Relaxed point defects in V3SiC2 (P63/mmc)

Each is one defect in a periodic cell, named by the atoms that it adds and removes. Nearby atoms may have rearranged, and its site needn't be the most stable one. Unless it was free, the lattice is the bulk crystal's, which may come from another functional.

One interstitial Fe atom (C36FeSi18V54, net moment 1.6 μB), relaxed in r2SCAN with the lattice free:
109
Lattice="-4.385 -7.5921 0 -8.7886 0.0107 0 0 0 -17.0869" pbc="T T T"
C -5.834 -6.696 -15.963
C -4.371 -4.168 -15.95
C -11.694 -6.69 -15.888
C -8.77 -6.686 -15.87
C -10.226 -4.164 -15.912
C -7.308 -4.162 -15.875
C -8.77 -1.623 -15.894
C -5.87 -1.612 -15.878
C -2.909 -1.633 -15.949
V -2.924 -3.315 -14.96
V -4.398 -5.856 -14.929
V -1.459 -0.766 -14.931
V -7.278 -5.865 -14.809
V -5.82 -3.323 -14.831
V -4.365 -0.801 -14.824
V -10.221 -5.833 -14.707
V -8.772 -3.324 -14.726
V -7.303 -0.788 -14.7
Fe -5.149 -7.095 -12.821
Si -11.888 -6.182 -12.821
Si -8.527 -5.113 -12.821
Si -5.752 -4.894 -12.821
Si -10.711 -3.883 -12.821
Si -7.062 -2.553 -12.821
Si -4.118 -2.637 -12.821
Si -9.316 -1.725 -12.821
Si -5.666 -0.138 -12.821
Si -2.974 -0.056 -12.821
V -10.221 -5.833 -10.935
V -8.772 -3.324 -10.916
V -7.303 -0.788 -10.941
V -7.278 -5.865 -10.833
V -5.82 -3.323 -10.81
V -4.365 -0.801 -10.817
V -4.398 -5.856 -10.712
V -2.924 -3.315 -10.682
V -1.459 -0.766 -10.711
C -11.694 -6.69 -9.754
C -8.77 -6.686 -9.772
C -7.308 -4.162 -9.766
C -5.87 -1.612 -9.763
C -5.834 -6.696 -9.678
C -10.226 -4.164 -9.73
C -4.371 -4.168 -9.691
C -8.77 -1.623 -9.747
C -2.909 -1.633 -9.693
V -10.25 -7.52 -8.552
V -7.308 -7.538 -8.488
V -4.368 -7.541 -8.481
V -8.786 -4.995 -8.54
V -5.842 -5 -8.488
V -2.902 -5.012 -8.477
V -7.328 -2.46 -8.548
V -4.404 -2.46 -8.491
V -1.445 -2.485 -8.473
C -10.233 -5.843 -7.304
C -7.31 -5.845 -7.28
C -4.377 -5.85 -7.264
C -8.773 -3.315 -7.303
C -5.851 -3.312 -7.282
C -2.916 -3.319 -7.263
C -7.31 -0.782 -7.307
C -4.39 -0.781 -7.283
C -1.454 -0.788 -7.264
V -11.691 -6.689 -6.208
V -8.781 -6.685 -6.216
V -5.841 -6.692 -6.173
V -10.228 -4.16 -6.197
V -7.318 -4.151 -6.216
V -4.38 -4.16 -6.174
V -8.768 -1.628 -6.208
V -5.859 -1.62 -6.215
V -2.92 -1.631 -6.173
Si -13.139 -7.54 -4.277
Si -10.232 -7.534 -4.277
Si -7.343 -7.516 -4.277
Si -11.686 -5.013 -4.277
Si -8.757 -5.009 -4.277
Si -5.878 -4.979 -4.277
Si -10.217 -2.472 -4.277
Si -7.307 -2.471 -4.277
Si -4.42 -2.451 -4.277
V -5.841 -6.692 -2.382
V -10.228 -4.16 -2.358
V -4.38 -4.16 -2.381
V -2.92 -1.631 -2.382
V -11.691 -6.689 -2.346
V -8.781 -6.685 -2.338
V -7.318 -4.151 -2.339
V -8.768 -1.628 -2.347
V -5.859 -1.62 -2.34
C -10.233 -5.843 -1.25
C -7.31 -5.845 -1.275
C -4.377 -5.85 -1.291
C -8.773 -3.315 -1.252
C -5.851 -3.312 -1.272
C -2.916 -3.319 -1.292
C -4.39 -0.781 -1.271
C -1.454 -0.788 -1.291
C -7.31 -0.782 -1.247
V -7.308 -7.538 -0.066
V -4.368 -7.541 -0.074
V -5.842 -5 -0.067
V -2.902 -5.012 -0.078
V -4.404 -2.46 -0.064
V -1.445 -2.485 -0.081
V -10.25 -7.52 -0.003
V -8.786 -4.995 -0.015
V -7.328 -2.46 -0.007
